Relaxed structures: R-3c Al2O3(0001) on P63/mmc GaS(0001)

4 cells of Al2O3(0001) on 7 of GaS(0001), with [1-210] along [5-4-10]; the film is strained by −0.3% and −0.3% in the plane and +0.2% along its normal. The learned potential PET-MAD placed the film on the substrate, for up to three pairs of terminations. DFT then relaxed up to 6 Å on each side of the interface, with the rest of the substrate held and the rest of the film rigid, and the same atoms of each slab alone.

The interface (64 Al, 42 Ga, 96 O and 42 S atoms), relaxed in r2SCAN+rVV10:
244
Lattice="-1.7892 9.2969 0 -7.1568 -6.198 0 0 0 51.84" pbc="T T F"
S -7.157 -4.129 6.746
S -5.368 -1.03 6.746
S -1.789 -1.03 6.746
S -7.157 2.069 6.746
S -3.578 2.069 6.746
S -5.367 5.168 6.746
S -1.789 5.168 6.746
Ga -7.157 -2.063 7.826
Ga -3.579 -2.063 7.826
Ga -5.368 1.036 7.826
Ga -1.789 1.036 7.826
Ga -7.157 4.135 7.826
Ga -3.579 4.135 7.826
Ga -1.789 7.234 7.826
Ga -7.155 -2.067 10.272
Ga -3.576 -2.066 10.272
Ga -5.366 1.032 10.272
Ga -1.787 1.032 10.272
Ga -7.155 4.131 10.272
Ga -3.576 4.131 10.272
Ga -1.787 7.23 10.272
S -7.157 -4.132 11.348
S -5.368 -1.033 11.348
S -1.789 -1.033 11.348
S -7.157 2.066 11.348
S -3.578 2.066 11.348
S -5.368 5.165 11.348
S -1.789 5.165 11.348
S -7.157 -2.066 14.499
S -3.578 -2.066 14.499
S -5.368 1.033 14.499
S -1.789 1.033 14.499
S -7.157 4.132 14.499
S -3.578 4.132 14.499
S -1.789 7.231 14.499
Ga -7.157 -4.132 15.573
Ga -5.368 -1.033 15.573
Ga -1.789 -1.033 15.573
Ga -7.157 2.066 15.573
Ga -3.578 2.066 15.573
Ga -5.368 5.165 15.573
Ga -1.789 5.165 15.573
Ga -7.157 -4.132 18.01
Ga -5.368 -1.033 18.01
Ga -1.789 -1.033 18.01
Ga -7.157 2.066 18.01
Ga -3.578 2.066 18.01
Ga -5.368 5.165 18.01
Ga -1.789 5.165 18.01
S -7.157 -2.066 19.084
S -3.578 -2.066 19.084
S -5.368 1.033 19.084
S -1.789 1.033 19.084
S -7.157 4.132 19.084
S -3.578 4.132 19.084
S -1.789 7.231 19.084
S -7.157 -4.132 22.235
S -5.368 -1.033 22.235
S -1.789 -1.033 22.235
S -7.157 2.066 22.235
S -3.578 2.066 22.235
S -5.368 5.165 22.235
S -1.789 5.165 22.235
Ga -7.151 -2.061 23.319
Ga -3.578 -2.067 23.335
Ga -5.364 1.037 23.285
Ga -1.788 1.027 23.317
Ga -7.162 4.133 23.287
Ga -3.585 4.135 23.317
Ga -1.787 7.226 23.284
Ga -5.349 1.102 25.697
Ga -7.225 4.111 25.7
Ga -1.737 7.183 25.695
Ga -7.178 -2.07 25.767
Ga -3.573 -2.062 25.82
Ga -1.776 1.057 25.763
Ga -3.558 4.111 25.764
S -7.157 -4.124 26.832
S -1.706 -1.064 26.81
S -5.37 -0.947 26.815
S -7.154 2.064 26.782
S -3.568 2.065 26.828
S -5.434 5.112 26.816
S -1.791 5.16 26.829
Al -5.286 -0.044 29.426
Al -6.15 4.668 29.407
Al -2.637 7.757 29.448
O -5.954 -4.151 29.742
O -7.609 -1.975 29.741
O -6.862 0.506 29.719
O -4.072 1.095 29.747
O -1.359 1.443 29.744
O -8.531 2.655 29.719
O -5.836 3.028 29.716
O -3.313 3.615 29.741
O -2.256 6.134 29.748
O -4.914 -1.652 29.782
O -2.426 -1.054 29.787
O -4.941 5.787 29.784
Al -1.707 3.094 29.952
Al -6.164 -2.592 30.63
Al -2.615 0.5 30.634
Al -7.074 2.063 30.609
Al -3.503 5.173 30.633
Al -7.068 -5.195 30.868
Al -3.498 -2.072 30.936
Al -7.949 -0.503 30.869
Al -4.419 2.586 30.867
O -7.333 -3.555 31.853
O -4.805 -3.065 31.926
O -6.464 -1.144 31.907
O -3.704 -0.442 31.928
O -1.21 0.035 31.909
O -8.176 1.094 31.891
O -5.688 1.594 31.891
O -2.865 1.992 31.855
O -7.364 3.497 31.892
O -4.605 4.192 31.909
O -2.082 4.645 31.854
O -3.772 6.59 31.927
Al -5.291 0.004 32.762
Al -1.708 3.093 32.811
Al -6.185 4.635 32.761
Al -2.593 7.742 32.764
Al -6.168 -2.576 33.23
Al -2.598 0.494 33.231
Al -7.075 2.061 33.221
Al -3.513 5.164 33.231
O -5.762 -4.18 34.079
O -7.768 -2.154 34.078
O -5.011 -1.429 34.077
O -2.184 -1.081 34.079
O -6.657 0.469 34.079
O -4.189 0.945 34.078
O -1.432 1.67 34.077
O -8.663 2.494 34.078
O -5.905 3.219 34.077
O -3.078 3.568 34.079
O -5.084 5.593 34.078
O -2.327 6.318 34.077
Al -7.075 -5.17 34.921
Al -3.497 -2.071 34.921
Al -7.97 -0.522 34.921
Al -4.391 2.577 34.921
Al -5.286 -0.006 35.399
Al -1.707 3.093 35.399
Al -6.18 4.643 35.399
Al -2.602 7.742 35.399
O -7.349 -3.747 36.241
O -4.592 -3.021 36.241
O -6.598 -0.997 36.241
O -3.771 -0.648 36.241
O -1.014 0.078 36.241
O -8.244 0.902 36.241
O -5.487 1.627 36.241
O -3.02 2.102 36.241
O -7.493 3.651 36.241
O -4.665 4.001 36.241
O -1.908 4.726 36.241
O -3.915 6.75 36.241
Al -6.18 -2.588 37.084
Al -2.602 0.511 37.084
Al -7.074 2.06 37.084
Al -3.496 5.159 37.084
Al -7.075 -5.171 37.563
Al -3.496 -2.072 37.563
Al -7.969 -0.522 37.563
Al -4.391 2.577 37.563
O -5.905 -4.012 38.405
O -7.551 -2.114 38.406
O -5.084 -1.638 38.406
O -2.327 -0.913 38.405
O -6.8 0.637 38.405
O -3.973 0.985 38.406
O -1.506 1.461 38.406
O -8.446 2.535 38.406
O -5.979 3.011 38.406
O -3.222 3.736 38.405
O -4.868 5.634 38.406
O -2.4 6.11 38.406
Al -5.286 -0.006 39.248
Al -1.708 3.093 39.248
Al -6.181 4.643 39.248
Al -2.602 7.742 39.248
Al -6.18 -2.588 39.727
Al -2.602 0.511 39.727
Al -7.075 2.06 39.727
Al -3.497 5.159 39.727
O -7.493 -3.58 40.569
O -4.665 -3.23 40.569
O -6.381 -0.955 40.569
O -3.915 -0.481 40.569
O -1.087 -0.131 40.569
O -8.388 1.069 40.569
O -5.56 1.418 40.569
O -2.803 2.144 40.569
O -7.276 3.693 40.569
O -4.809 4.168 40.569
O -1.982 4.517 40.569
O -3.698 6.792 40.569
Al -7.075 -5.171 41.417
Al -3.496 -2.072 41.417
Al -7.969 -0.523 41.417
Al -4.391 2.576 41.417
Al -5.285 -0.006 41.872
Al -1.707 3.093 41.872
Al -6.18 4.643 41.872
Al -2.602 7.742 41.872
O -5.961 -4.206 42.748
O -7.691 -1.969 42.748
O -4.889 -1.588 42.749
O -2.382 -1.107 42.748
O -6.855 0.443 42.748
O -4.112 1.13 42.748
O -1.31 1.511 42.749
O -8.585 2.679 42.748
O -5.783 3.06 42.749
O -3.277 3.542 42.748
O -5.007 5.779 42.748
O -2.205 6.159 42.749
Al -6.18 -2.587 43.75
Al -2.602 0.512 43.75
Al -7.075 2.061 43.75
Al -3.497 5.16 43.75
Al -7.075 -5.17 44.012
Al -3.496 -2.071 44.012
Al -7.969 -0.521 44.012
Al -4.391 2.578 44.012
O -7.268 -3.614 44.901
O -4.746 -3.016 44.9
O -6.525 -1.132 44.9
O -3.69 -0.515 44.901
O -1.168 0.083 44.9
O -8.163 1.035 44.901
O -5.641 1.632 44.9
O -2.947 1.967 44.9
O -7.42 3.516 44.9
O -4.584 4.134 44.901
O -2.063 4.731 44.9
O -3.841 6.615 44.9
Al -5.286 -0.005 45.1
Al -1.708 3.094 45.1
Al -6.181 4.644 45.1
Al -2.602 7.743 45.1

The strained slab of R-3c Al2O3(0001) alone (64 Al and 96 O atoms), relaxed in r2SCAN+rVV10:
160
Lattice="-1.7892 9.2969 0 -7.1568 -6.198 0 0 0 28.8" pbc="T T F"
Al -5.275 -0.005 6.656
Al -1.697 3.094 6.656
Al -6.17 4.644 6.656
Al -2.591 7.743 6.656
O -5.978 -4.142 6.82
O -7.612 -1.977 6.82
O -4.92 -1.643 6.82
O -2.399 -1.043 6.82
O -6.872 0.507 6.82
O -4.034 1.122 6.82
O -1.341 1.456 6.82
O -8.507 2.672 6.82
O -5.815 3.005 6.82
O -3.294 3.606 6.819
O -4.928 5.771 6.82
O -2.236 6.104 6.82
Al -6.17 -2.587 7.705
Al -2.591 0.512 7.705
Al -7.065 2.061 7.705
Al -3.486 5.16 7.705
Al -7.064 -5.17 7.967
Al -3.486 -2.071 7.967
Al -7.959 -0.522 7.967
Al -4.38 2.578 7.967
O -7.284 -3.551 8.973
O -4.778 -3.07 8.973
O -6.447 -1.14 8.973
O -3.706 -0.452 8.972
O -1.2 0.029 8.973
O -8.179 1.097 8.973
O -5.672 1.578 8.973
O -2.869 1.958 8.973
O -7.342 3.508 8.973
O -4.6 4.197 8.973
O -2.094 4.677 8.973
O -3.763 6.607 8.973
Al -5.275 -0.005 9.853
Al -1.697 3.094 9.853
Al -6.17 4.644 9.853
Al -2.591 7.743 9.853
Al -6.17 -2.587 10.303
Al -2.591 0.512 10.303
Al -7.064 2.061 10.303
Al -3.486 5.16 10.303
O -5.752 -4.179 11.156
O -7.757 -2.154 11.155
O -5 -1.429 11.154
O -2.173 -1.08 11.156
O -6.646 0.47 11.156
O -4.179 0.945 11.155
O -1.422 1.67 11.154
O -8.652 2.495 11.155
O -5.895 3.22 11.154
O -3.068 3.569 11.156
O -5.074 5.594 11.155
O -2.316 6.319 11.154
Al -7.065 -5.17 11.998
Al -3.486 -2.071 11.998
Al -7.959 -0.521 11.998
Al -4.381 2.578 11.998
Al -5.275 -0.005 12.476
Al -1.697 3.094 12.476
Al -6.17 4.643 12.476
Al -2.591 7.742 12.476
O -7.339 -3.746 13.318
O -4.582 -3.02 13.318
O -6.588 -0.997 13.318
O -3.76 -0.647 13.318
O -1.003 0.078 13.318
O -8.233 0.902 13.318
O -5.476 1.628 13.318
O -3.01 2.102 13.318
O -7.482 3.652 13.318
O -4.655 4.001 13.318
O -1.898 4.727 13.318
O -3.904 6.751 13.318
Al -6.169 -2.588 14.161
Al -2.591 0.511 14.161
Al -7.064 2.06 14.161
Al -3.486 5.159 14.161
Al -7.064 -5.17 14.64
Al -3.486 -2.071 14.64
Al -7.959 -0.522 14.64
Al -4.38 2.577 14.64
O -5.895 -4.011 15.482
O -7.541 -2.113 15.483
O -5.074 -1.637 15.483
O -2.316 -0.912 15.482
O -6.789 0.637 15.482
O -3.962 0.986 15.483
O -1.495 1.462 15.483
O -8.435 2.536 15.483
O -5.968 3.011 15.483
O -3.211 3.736 15.482
O -4.857 5.634 15.483
O -2.39 6.11 15.483
Al -5.275 -0.005 16.325
Al -1.697 3.094 16.325
Al -6.17 4.644 16.325
Al -2.592 7.743 16.325
Al -6.17 -2.587 16.803
Al -2.591 0.511 16.803
Al -7.064 2.061 16.803
Al -3.486 5.16 16.803
O -7.483 -3.579 17.646
O -4.655 -3.229 17.646
O -6.371 -0.955 17.646
O -3.904 -0.48 17.646
O -1.077 -0.131 17.646
O -8.377 1.069 17.646
O -5.55 1.419 17.646
O -2.792 2.144 17.646
O -7.265 3.694 17.646
O -4.799 4.168 17.646
O -1.971 4.518 17.646
O -3.687 6.793 17.646
Al -7.064 -5.17 18.494
Al -3.486 -2.072 18.494
Al -7.959 -0.522 18.494
Al -4.38 2.577 18.494
Al -5.275 -0.005 18.949
Al -1.696 3.094 18.949
Al -6.169 4.644 18.949
Al -2.591 7.743 18.949
O -5.95 -4.205 19.825
O -7.68 -1.968 19.825
O -4.878 -1.587 19.826
O -2.372 -1.106 19.825
O -6.845 0.443 19.825
O -4.102 1.131 19.825
O -1.3 1.512 19.826
O -8.575 2.68 19.825
O -5.773 3.061 19.826
O -3.266 3.542 19.825
O -4.997 5.779 19.825
O -2.194 6.16 19.826
Al -6.17 -2.587 20.827
Al -2.591 0.512 20.827
Al -7.064 2.062 20.827
Al -3.486 5.161 20.827
Al -7.064 -5.169 21.089
Al -3.486 -2.07 21.089
Al -7.959 -0.521 21.089
Al -4.38 2.578 21.089
O -7.258 -3.613 21.977
O -4.736 -3.016 21.977
O -6.515 -1.131 21.976
O -3.679 -0.514 21.977
O -1.157 0.083 21.977
O -8.152 1.035 21.977
O -5.63 1.633 21.977
O -2.936 1.967 21.976
O -7.409 3.517 21.976
O -4.574 4.134 21.977
O -2.052 4.732 21.977
O -3.831 6.616 21.976
Al -5.276 -0.004 22.177
Al -1.697 3.095 22.177
Al -6.17 4.644 22.177
Al -2.592 7.743 22.177
